Relaxed point defects in Dy2O3 (P-3m1)

Each is one defect in a periodic cell, named by the atoms that it adds and removes. Nearby atoms may have rearranged, and its site needn't be the most stable one. Unless it was free, the lattice is the bulk crystal's, which may come from another functional.

One interstitial Br atom (BrDy28O42, charge -1), loosely relaxed in r2SCAN:
71
Lattice="1.8281 -9.4989 0 -7.3122 -6.3326 -5.8077 9.1403 -3.1663 -5.8077" pbc="T T T"
O 1.805 -11.807 -11.031
Dy 3.652 -16.907 -10.274
Dy 1.795 -13.764 -10.196
O 3.611 -14.797 -9.684
O -0.002 -14.694 -9.424
O 5.132 -11.486 -9.315
Br 1.809 -10.185 -8.758
O 5.241 -7.559 -8.094
O -1.535 -7.494 -8.065
O 5.421 -13.828 -8.027
O 1.837 -7.431 -8.035
O 1.884 -13.55 -7.946
O -1.769 -13.715 -7.604
O 7.139 -10.608 -7.507
Dy -3.435 -8.42 -7.352
Dy 5.363 -5.426 -7.425
Dy 3.62 -14.822 -7.325
Dy 0.102 -14.857 -7.205
Dy 7.197 -8.366 -7.167
Dy -3.753 -14.602 -7.139
Dy 5.4 -11.85 -7.104
Dy -1.856 -11.6 -7.141
Dy 0.129 -8.414 -6.965
Dy 3.587 -8.42 -6.961
Dy 1.868 -11.856 -6.592
O -0.006 -10.641 -6.6
O 3.695 -10.619 -6.597
O 7.061 -13.112 -5.958
O -4.977 -9.482 -5.954
O -3.719 -12.372 -5.929
O 6.744 -6.437 -5.923
O 3.695 -13.165 -5.794
O 8.97 -9.157 -5.81
O -3.284 -6.57 -5.826
O 0.121 -6.37 -5.835
O 3.613 -6.383 -5.784
O 0.223 -13.203 -5.679
O -1.989 -9.246 -5.597
O 5.532 -9.091 -5.559
O 1.828 -8.975 -5.576
Dy 7.195 -4.329 -4.962
Dy -5.422 -7.468 -4.947
O 9.038 -11.62 -4.678
O -5.402 -5.282 -4.668
Dy -1.666 -13.819 -4.463
Dy 7.302 -10.371 -4.468
Dy -3.675 -10.522 -4.428
Dy 3.713 -4.268 -4.377
Dy -0.052 -10.384 -4.349
Dy 3.777 -10.302 -4.338
Dy 1.771 -7.277 -4.185
Dy 5.506 -7.288 -4.213
Dy 0.018 -4.335 -4.222
O 1.894 -11.516 -4.095
Dy -2.046 -7.472 -4.132
O -1.762 -11.668 -3.96
O 5.516 -11.566 -3.976
O -0.095 -8.344 -3.596
O 3.627 -8.266 -3.565
O -1.782 -5.405 -3.57
O 1.885 -5.204 -3.586
O 5.79 -5.156 -3.547
O 3.8 -4.155 -2.167
O -0.078 -10.575 -2.004
O 3.821 -10.469 -1.961
O -0.055 -4.058 -2.012
O 1.723 -7.211 -1.892
Dy 0.052 -1.94 -1.608
Dy 1.887 -5.069 -1.389
Dy -0.014 -8.374 -1.336
O 1.819 -9.42 -0.398

One interstitial Br atom (BrDy28O42, charge +1), loosely relaxed in r2SCAN:
71
Lattice="1.8281 -9.4989 0 -7.3122 -6.3326 -5.8077 9.1403 -3.1663 -5.8077" pbc="T T T"
Br 2.332 -9.192 -11.133
Dy 1.812 -13.603 -10.178
Dy -0.101 -10.513 -10.051
Dy 3.558 -16.484 -9.954
Dy 3.919 -10.817 -9.927
O 3.626 -8.442 -9.568
O 0.071 -14.748 -9.523
O 1.834 -11.522 -9.49
O 0.039 -8.366 -9.498
O 3.681 -14.469 -9.422
O -1.741 -13.67 -7.888
O 7.394 -10.501 -7.864
O 5.475 -7.453 -7.921
O 5.59 -13.733 -7.806
O 1.849 -13.647 -7.795
O -0.022 -10.507 -7.768
O -1.831 -7.363 -7.833
O 1.843 -7.255 -7.769
O 3.776 -10.602 -7.744
Dy 7.319 -8.43 -7.256
Dy 5.511 -5.36 -7.295
Dy 0.068 -14.736 -7.247
Dy 3.718 -14.627 -7.154
Dy -1.862 -11.57 -7.23
Dy 1.831 -11.556 -7.224
Dy -3.674 -8.428 -7.241
Dy 0.004 -8.38 -7.224
Dy 3.653 -8.431 -7.226
Dy 5.644 -11.643 -7.135
O 8.304 -3.708 -6.191
O 1.912 -9.47 -5.869
O -0.023 -12.68 -5.819
O 3.769 -12.705 -5.763
O -3.717 -12.597 -5.818
O 7.326 -12.627 -5.767
O -1.881 -9.511 -5.835
O 5.613 -9.49 -5.785
O -3.617 -6.395 -5.751
O 3.746 -6.376 -5.815
O 7.282 -6.419 -5.838
O -0.01 -6.292 -5.797
O -5.426 -9.377 -5.731
O 9.297 -9.345 -5.685
Dy -0.023 -10.636 -4.494
Dy -1.806 -13.777 -4.413
Dy -3.555 -10.551 -4.382
Dy 3.705 -10.577 -4.418
Dy 1.889 -7.424 -4.436
Dy 5.571 -7.369 -4.421
Dy -1.766 -7.346 -4.416
Dy 0.035 -4.286 -4.394
Dy 7.332 -10.517 -4.33
Dy 3.661 -4.211 -4.334
O 1.868 -11.648 -3.889
O 0.032 -8.481 -3.905
O -1.846 -11.702 -3.83
O 3.745 -8.447 -3.85
O -1.808 -5.265 -3.762
O 1.866 -5.348 -3.783
O 5.512 -11.59 -3.734
O 5.466 -5.278 -3.709
O -3.408 -8.531 -3.614
O -0.068 -10.666 -2.326
O 3.612 -10.523 -2.105
O 1.848 -7.498 -2.106
O 0.049 -4.293 -2.104
O 3.611 -4.206 -2.056
Dy -0.041 -8.538 -1.675
Dy 3.809 -8.39 -1.658
Dy -0.012 -2.201 -1.644
Dy 1.849 -5.373 -1.454

One interstitial Br atom (BrDy28O42, charge +3), loosely relaxed in r2SCAN:
71
Lattice="1.8281 -9.4989 0 -7.3122 -6.3326 -5.8077 9.1403 -3.1663 -5.8077" pbc="T T T"
Dy 3.403 -16.802 -10.408
Dy 1.84 -13.653 -10.165
Dy 3.991 -10.787 -10.217
O 3.431 -8.653 -9.586
O -0.31 -8.314 -9.589
O 3.572 -14.851 -9.518
O 0.005 -14.585 -9.482
O 1.897 -11.365 -9.521
Br 1.827 -9.501 -8.713
O 5.435 -7.478 -7.958
O 5.48 -13.911 -7.942
O 1.914 -13.645 -7.905
O 7.322 -10.516 -7.852
O 1.761 -7.631 -7.902
O -2.058 -7.17 -7.851
O 3.967 -10.684 -7.837
O 0.228 -10.345 -7.839
O -1.865 -13.625 -7.691
Dy 5.499 -5.373 -7.354
Dy 3.647 -14.844 -7.258
Dy 5.643 -11.837 -7.283
Dy -1.734 -11.497 -7.258
Dy -3.694 -8.481 -7.269
Dy 7.324 -8.419 -7.264
Dy 0.036 -14.581 -7.222
Dy -0.332 -8.21 -7.207
Dy 2.084 -11.695 -7.014
Dy 3.822 -8.569 -7.002
O -1.775 -9.452 -6
O 7.28 -12.871 -5.932
O 3.717 -12.839 -5.855
O 0.186 -12.553 -5.904
O 10.662 -12.578 -5.928
O -0.02 -6.318 -5.917
O 9.081 -9.324 -5.759
O 3.671 -6.455 -5.786
O 7.297 -6.21 -5.83
O -3.84 -12.777 -5.713
O 2.135 -9.587 -5.689
O -5.463 -9.513 -5.697
O 5.516 -9.294 -5.684
O -3.706 -6.381 -5.616
Dy 7.145 -4.096 -4.617
Dy -1.922 -13.834 -4.358
Dy -3.69 -10.75 -4.394
Dy 0.051 -10.602 -4.434
Dy 3.644 -4.247 -4.352
Dy 7.154 -10.327 -4.333
Dy 1.895 -7.42 -4.348
Dy -1.788 -7.349 -4.348
Dy 5.47 -7.293 -4.263
Dy 0.028 -4.227 -4.325
Dy 3.672 -10.49 -4.213
O -1.79 -11.706 -3.925
O 0.029 -8.462 -3.879
O 1.882 -11.625 -3.751
O 5.475 -11.647 -3.763
O -3.424 -8.661 -3.766
O 1.831 -5.309 -3.757
O -1.823 -5.235 -3.797
O 5.534 -5.187 -3.658
O 3.702 -8.4 -3.607
O -0.045 -10.597 -2.202
O 1.776 -7.372 -2.056
O 3.652 -4.263 -2.011
O -0.002 -4.189 -2.049
O 3.629 -10.536 -1.929
Dy -0.014 -8.507 -1.596
Dy 1.801 -5.272 -1.482
Dy -0.066 -2.077 -1.46
Dy 3.606 -8.394 -1.375

One interstitial Br atom (BrDy28O42, atomic moments summing to 0.9 μB), loosely relaxed in r2SCAN:
71
Lattice="1.8281 -9.4989 0 -7.3122 -6.3326 -5.8077 9.1403 -3.1663 -5.8077" pbc="T T T"
O 1.854 -11.812 -11.058
Dy 3.653 -16.905 -10.275
Dy 1.782 -13.767 -10.188
O 3.603 -14.793 -9.684
O -0.017 -14.699 -9.43
O 5.146 -11.497 -9.323
Br 1.813 -10.199 -8.762
O 5.249 -7.554 -8.088
O -1.531 -7.489 -8.069
O 5.42 -13.836 -8.019
O 1.838 -7.43 -8.038
O 1.876 -13.547 -7.942
O -1.768 -13.705 -7.601
O 7.142 -10.605 -7.515
Dy -3.431 -8.397 -7.371
Dy 5.365 -5.43 -7.418
Dy 3.612 -14.823 -7.326
Dy 0.102 -14.853 -7.207
Dy 7.204 -8.367 -7.175
Dy -3.74 -14.6 -7.139
Dy 5.413 -11.855 -7.113
Dy -1.869 -11.594 -7.131
Dy 0.135 -8.407 -6.97
Dy 3.583 -8.408 -6.968
Dy 1.86 -11.854 -6.587
O -0.019 -10.632 -6.591
O 3.718 -10.617 -6.584
O -4.984 -9.488 -5.958
O 7.061 -13.106 -5.95
O -3.725 -12.374 -5.927
O 6.767 -6.443 -5.906
O 3.687 -13.155 -5.784
O 8.978 -9.16 -5.811
O -3.289 -6.576 -5.837
O 0.119 -6.372 -5.838
O 3.618 -6.383 -5.786
O 0.226 -13.191 -5.677
O -2.003 -9.258 -5.615
O 5.528 -9.094 -5.576
O 1.835 -8.989 -5.579
Dy 7.186 -4.328 -4.962
Dy -5.396 -7.446 -4.939
O 9.043 -11.627 -4.682
O -5.4 -5.276 -4.665
Dy -1.67 -13.809 -4.458
Dy 7.308 -10.381 -4.47
Dy -3.675 -10.536 -4.413
Dy 3.711 -4.26 -4.372
Dy -0.05 -10.388 -4.339
Dy 3.769 -10.302 -4.326
Dy 1.776 -7.286 -4.194
Dy 5.498 -7.277 -4.204
Dy 0.016 -4.34 -4.221
O 1.893 -11.519 -4.089
Dy -2.037 -7.467 -4.14
O -1.764 -11.663 -3.952
O 5.517 -11.56 -3.967
O -0.096 -8.348 -3.603
O 3.633 -8.268 -3.564
O -1.786 -5.403 -3.58
O 1.886 -5.209 -3.595
O 5.766 -5.144 -3.547
O 3.774 -4.15 -2.148
O -0.079 -10.572 -1.99
O 3.816 -10.466 -1.955
O -0.056 -4.064 -2.014
O 1.726 -7.227 -1.899
Dy 0.051 -1.943 -1.631
Dy 1.867 -5.091 -1.389
Dy -0.023 -8.374 -1.34
O 1.821 -9.421 -0.389

One interstitial Br atom (BrDy28O42, charge +2, atomic moments summing to 0.9 μB), loosely relaxed in r2SCAN:
71
Lattice="1.8281 -9.4989 0 -7.3122 -6.3326 -5.8077 9.1403 -3.1663 -5.8077" pbc="T T T"
Br 2.305 -9.21 -11.182
Dy 1.802 -13.621 -10.179
Dy -0.108 -10.52 -10.059
Dy 3.553 -16.476 -9.972
Dy 3.924 -10.837 -9.972
O 3.568 -8.483 -9.658
O 0.069 -14.762 -9.523
O 1.832 -11.534 -9.532
O 0.044 -8.373 -9.52
O 3.686 -14.461 -9.441
O 5.406 -7.456 -7.962
O -1.731 -13.675 -7.881
O 7.359 -10.487 -7.868
O 1.841 -13.653 -7.808
O 5.584 -13.748 -7.807
O 3.766 -10.595 -7.784
O -0.007 -10.506 -7.796
O -1.82 -7.368 -7.835
O 1.854 -7.258 -7.791
Dy 1.84 -11.561 -7.259
Dy 7.273 -8.417 -7.272
Dy 0.072 -14.748 -7.248
Dy 3.704 -14.634 -7.16
Dy -1.831 -11.569 -7.237
Dy 3.626 -8.45 -7.212
Dy -3.655 -8.43 -7.242
Dy 0.015 -8.382 -7.243
Dy 5.456 -5.388 -7.186
Dy 5.618 -11.647 -7.145
O 8.234 -3.746 -6.263
O 1.882 -9.481 -5.863
O 7.246 -6.447 -5.851
O 3.751 -12.689 -5.773
O -0.033 -12.647 -5.813
O 7.3 -12.634 -5.767
O -1.816 -9.524 -5.814
O 5.583 -9.486 -5.791
O -5.443 -9.396 -5.781
O 3.736 -6.385 -5.808
O 0.004 -6.298 -5.788
O -3.644 -12.562 -5.732
O 9.287 -9.392 -5.713
O -3.624 -6.4 -5.746
Dy 0.047 -10.578 -4.537
Dy -1.802 -13.747 -4.426
Dy 3.71 -10.584 -4.415
Dy 1.887 -7.396 -4.411
Dy 5.567 -7.387 -4.406
Dy -1.758 -7.344 -4.414
Dy 0.029 -4.278 -4.395
Dy -3.508 -10.571 -4.343
Dy 7.33 -10.524 -4.337
Dy 3.662 -4.203 -4.325
O 1.864 -11.641 -3.84
O 0.046 -8.464 -3.834
O 3.731 -8.454 -3.848
O -1.822 -5.253 -3.775
O 1.863 -5.323 -3.767
O -1.715 -11.642 -3.734
O 5.514 -11.59 -3.728
O 5.466 -5.286 -3.72
O -3.409 -8.538 -3.63
O -0.098 -10.658 -2.251
O 3.635 -10.53 -2.102
O 1.883 -7.461 -2.077
O 0.036 -4.317 -2.097
O 3.638 -4.206 -2.045
Dy 3.828 -8.403 -1.666
Dy -0.043 -8.414 -1.621
Dy 0.061 -2.248 -1.613
Dy 1.865 -5.338 -1.441
